Relaxed point defects in Co2Ni7 (P-31m)

Each is one defect in a periodic cell, named by the atoms that it adds and removes. Nearby atoms may have rearranged, and its site needn't be the most stable one. Unless it was free, the lattice is the bulk crystal's, which may come from another functional.

One Co vacancy (Co15Ni56, net moment 68.2 μB), relaxed in r2SCAN:
71
Lattice="0 -7.3715 -6.0492 0 -7.3715 6.0492 -8.5119 0 6.0492" pbc="T T T"
Ni -0.708 -6.122 -4.07
Ni -0.716 -8.604 -4.047
Ni -1.414 -9.834 -2.013
Ni -3.538 -8.606 -2.016
Ni -5.683 -7.366 -1.996
Ni -1.425 -7.365 -2.025
Ni -3.542 -6.131 -2.014
Ni -1.412 -4.921 -2.019
Ni 0 -14.714 0
Ni -2.1 -11.074 -0.004
Co 0 -9.857 0
Co -4.244 -9.831 -0.001
Co -6.38 -8.606 0.015
Co -2.12 -8.596 -0.014
Ni -4.257 -7.372 0
Ni 0 -7.372 0
Co -6.416 -6.127 0.005
Co -2.128 -6.145 -0.003
Co -4.249 -4.917 0
Co 0 -4.903 0
Ni -2.132 -3.683 -0.001
Co 0 -2.449 0
Ni -2.83 -12.287 2.004
Ni -4.954 -11.055 2.011
Ni -0.69 -11.07 1.978
Ni -7.105 -9.825 2.024
Ni -2.834 -9.823 2
Ni -4.972 -8.61 2.015
Ni -0.707 -8.609 2
Ni -7.097 -7.367 2.014
Ni -2.824 -7.375 2.007
Ni -4.972 -6.14 2.006
Ni -0.712 -6.132 2.014
Ni -7.112 -4.925 1.986
Ni -2.837 -4.924 2.016
Ni -4.961 -3.689 2.007
Ni -0.701 -3.687 2.016
Ni -2.844 -2.446 2.005
Ni -5.682 -12.287 4.045
Ni -3.558 -11.055 4.038
Ni -5.678 -9.823 4.049
Ni -1.407 -9.825 4.025
Ni -7.804 -8.609 4.049
Ni -3.54 -8.61 4.034
Ni -5.688 -7.375 4.043
Ni -1.415 -7.367 4.035
Ni -7.8 -6.132 4.035
Ni -3.54 -6.14 4.043
Ni -5.674 -4.924 4.033
Ni -7.811 -3.687 4.033
Ni -3.551 -3.689 4.042
Ni -5.667 -2.446 4.044
Ni -7.822 -11.07 4.071
Ni -1.399 -4.925 4.064
Co -2.132 -8.606 6.034
Ni -4.255 -7.372 6.049
Co -2.096 -6.127 6.044
Co -4.263 -4.917 6.049
Ni -6.38 -3.683 6.05
Ni -6.412 -11.074 6.054
Co -4.268 -9.831 6.05
Co -6.392 -8.596 6.063
Co -6.384 -6.145 6.052
Ni -2.829 -7.366 8.045
Ni -7.098 -9.834 8.062
Ni -4.974 -8.606 8.065
Ni -7.087 -7.365 8.074
Ni -4.97 -6.131 8.064
Ni -7.099 -4.921 8.069
Ni -7.796 -8.604 10.096
Ni -7.804 -6.122 10.12

One Ni vacancy (Co16Ni55, net moment 69.2 μB), relaxed in r2SCAN:
71
Lattice="0 -7.3715 -6.0492 0 -7.3715 6.0492 -8.5119 0 6.0492" pbc="T T T"
Ni -0.704 -8.594 -4.065
Ni -0.704 -6.149 -4.065
Ni -2.816 -7.371 -4.045
Ni -1.412 -9.818 -2.017
Ni -3.543 -8.605 -2.011
Ni -1.425 -7.371 -2.019
Ni -3.543 -6.138 -2.011
Ni -1.412 -4.925 -2.017
Co 0 -12.322 0
Ni -2.129 -11.057 -0.006
Co -4.276 -9.82 0
Co 0 -9.85 0
Co -6.421 -8.579 0.004
Co -2.128 -8.601 -0.005
Ni -4.258 -7.371 0.007
Ni 0 -7.371 0
Co -6.421 -6.164 0.004
Co -2.128 -6.142 -0.005
Co -4.276 -4.923 0
Co 0 -4.893 0
Ni -2.129 -3.686 -0.006
Co 0 -2.421 0
Ni -2.839 -12.297 2.006
Ni -4.958 -11.06 2.012
Ni -0.701 -11.059 2.008
Ni -7.104 -9.812 2.012
Ni -2.842 -9.823 2.005
Ni -4.974 -8.608 2.013
Ni -0.713 -8.607 2.011
Ni -7.102 -7.371 1.991
Ni -2.826 -7.371 2.01
Ni -4.974 -6.135 2.013
Ni -0.713 -6.136 2.011
Ni -7.104 -4.931 2.012
Ni -2.842 -4.92 2.005
Ni -4.958 -3.683 2.012
Ni -0.701 -3.684 2.008
Ni -2.839 -2.446 2.006
Ni -5.673 -12.297 4.044
Ni -7.811 -11.059 4.042
Ni -3.554 -11.06 4.038
Ni -5.67 -9.823 4.044
Ni -1.408 -9.812 4.037
Ni -7.799 -8.607 4.038
Ni -3.538 -8.608 4.037
Ni -5.686 -7.371 4.04
Ni -7.799 -6.136 4.038
Ni -3.538 -6.135 4.037
Ni -5.67 -4.92 4.044
Ni -1.408 -4.931 4.037
Ni -7.811 -3.684 4.042
Ni -3.554 -3.683 4.038
Ni -5.673 -2.446 4.044
Ni -1.41 -7.371 4.058
Co -4.236 -9.82 6.049
Co -2.09 -8.579 6.045
Ni -4.254 -7.371 6.043
Co -2.09 -6.164 6.045
Co -4.236 -4.923 6.049
Ni -6.383 -11.057 6.056
Co -6.384 -8.601 6.054
Co -6.384 -6.142 6.054
Ni -6.383 -3.686 6.056
Ni -7.1 -9.818 8.066
Ni -4.969 -8.605 8.061
Ni -7.087 -7.371 8.068
Ni -4.969 -6.138 8.061
Ni -7.1 -4.925 8.066
Ni -7.807 -8.594 10.114
Ni -5.695 -7.371 10.094
Ni -7.807 -6.149 10.114
